Relaxed point defects in CsCdAl2P3 (Ama2)

Each is one defect in a periodic cell, named by the atoms that it adds and removes. Nearby atoms may have rearranged, and its site needn't be the most stable one. Unless it was free, the lattice is the bulk crystal's, which may come from another functional.

One Cd vacancy (Al24Cd11Cs12P36), relaxed in r2SCAN:
83
Lattice="0 0 -9.992 -13.8715 0 0 0 14.7674 14.9879" pbc="T T T"
P -10.397 0.014 -9.781
P -0.007 0.013 -9.781
Al -12.138 1.215 -8.685
Al -5.202 1.217 -8.69
P -12.138 1.1 -6.309
P -5.203 1.096 -6.306
Cd -5.202 3.683 -6.246
Al -6.942 0 -5.096
Al -3.464 0 -5.095
P -10.402 4.913 -4.781
P -6.935 4.934 -4.791
P -3.469 4.934 -4.791
P -0.002 4.912 -4.781
P -8.67 1.259 -3.905
P -1.735 1.258 -3.905
Al -8.665 3.712 -3.696
Al -1.739 3.712 -3.696
Al -5.202 6.149 -3.686
Al -12.138 6.151 -3.667
Cs -12.138 2.402 -2.526
Cs -5.202 2.397 -2.512
P -8.663 3.829 -1.316
P -1.741 3.829 -1.316
P -12.139 6.048 -1.316
P -5.202 6.017 -1.305
Cd -5.202 8.593 -1.267
Cd -8.666 1.255 -1.249
Cd -1.738 1.255 -1.248
Al -13.826 4.926 -0.149
Al -10.451 4.925 -0.15
Al -6.95 4.939 -0.095
Al -3.453 4.939 -0.095
P -13.836 9.837 0.199
P -10.44 9.837 0.198
P -6.942 9.85 0.189
P -3.463 9.85 0.19
P -12.139 3.652 1.107
P -5.202 3.662 1.091
P -8.692 6.183 1.087
P -1.713 6.184 1.088
Al -8.706 8.647 1.291
Al -1.699 8.647 1.292
Al -12.138 11.053 1.308
Al -5.203 11.065 1.3
Cs -12.138 7.313 2.302
Cs -8.688 2.561 2.474
Cs -1.717 2.561 2.475
Cs -5.202 7.315 2.48
Cd -12.138 3.692 3.742
P -8.639 8.752 3.666
P -1.767 8.753 3.668
P -5.203 10.943 3.686
P -12.138 11.008 3.693
Cd -5.202 13.517 3.749
Cd -8.695 6.182 3.752
Cd -1.709 6.182 3.753
Al -13.837 9.786 4.836
Al -10.44 9.785 4.836
Al -6.943 9.849 4.906
Al -3.463 9.85 4.907
P -6.937 14.763 5.206
P -3.467 14.763 5.206
P -12.138 8.478 5.838
P -5.203 8.586 6.084
P -8.694 11.094 6.078
P -1.711 11.095 6.08
Al -8.681 13.533 6.29
Al -1.724 13.533 6.291
Cs -12.138 11.974 7.511
Cs -5.202 12.217 7.483
Cs -8.911 7.541 7.551
Cs -1.495 7.542 7.551
P -8.67 13.679 8.67
P -1.734 13.68 8.671
Cd -8.717 11.093 8.75
Cd -1.687 11.094 8.752
Al -13.862 14.76 9.885
Al -10.413 14.76 9.885
P -12.138 13.51 11.079
P -5.203 13.507 11.083
Cs -8.699 12.372 12.482
Cs -1.705 12.372 12.482
Cd -12.138 13.547 13.747
